Relaxed surfaces of Ba3GaN3 (P63/m)

Miller indices refer to the conventional cell with roughly a = 8.0 Å, c = 5.7 Å. A slab's termination, or an adsorbate's site, needn't be the most stable one. Unless it was free, the lattice is the bulk crystal's, which may come from another functional.

A (10-12) slab (24 Ba, 8 Ga and 24 N atoms), relaxed in r2SCAN:
56
Lattice="8.0125 0 0 0 15.0279 0 0 0 26.8159" pbc="T T F"
Ba 3.034 14.655 7.984
N 5.104 13.535 8.757
Ba 5.593 5.016 9.002
Ga 4.005 12.049 9.137
Ba 7.119 12.06 9.084
N 2.131 12.352 9.101
N 3.306 4.259 9.597
Ba 0.998 3.05 9.776
Ga 4.092 2.569 9.851
N 4.82 10.523 9.902
N 5.997 2.643 9.98
Ba 2.268 9.799 10.103
N 2.973 1.084 10.226
Ba 5.657 0.095 10.813
Ba 6.53 8.603 10.761
N 0.963 7.543 11.293
N 6.032 6.071 11.441
Ba 1.793 13.665 11.471
Ga 7.947 5.983 11.591
Ba 3.043 5.869 11.695
N 7.251 12.849 11.732
N 0.75 4.341 12.143
Ga 0.003 11.283 12.504
Ba 4.872 11.553 12.493
Ba 6.266 3.54 12.564
N 1.899 11.064 12.572
Ba 2.688 2.09 13.085
N 6.864 9.911 13.18
N 5.154 0.92 13.636
Ba 1.318 8.741 13.731
N 2.107 14.795 14.244
Ba 5.753 7.292 14.252
Ba 7.147 14.307 14.323
Ga 4.003 14.577 14.312
N 3.256 6.491 14.673
Ba 0.963 4.963 15.121
N 4.768 13.011 15.084
Ga 4.072 4.849 15.225
Ba 2.213 12.194 15.345
N 5.987 4.761 15.374
N 3.044 3.289 15.523
Ba 6.362 10.737 16.003
Ba 5.489 2.228 16.055
N 1.033 9.748 16.59
Ba 1.738 1.032 16.713
N 6.022 8.189 16.836
N 7.199 0.309 16.914
Ba 3.009 7.782 17.039
Ga 7.927 8.263 16.965
N 0.7 6.573 17.219
N 1.875 13.508 17.715
Ga 0.001 13.811 17.679
Ba 4.899 13.8 17.732
Ba 6.426 5.816 17.814
N 6.914 12.324 18.059
Ba 0.972 11.204 18.832
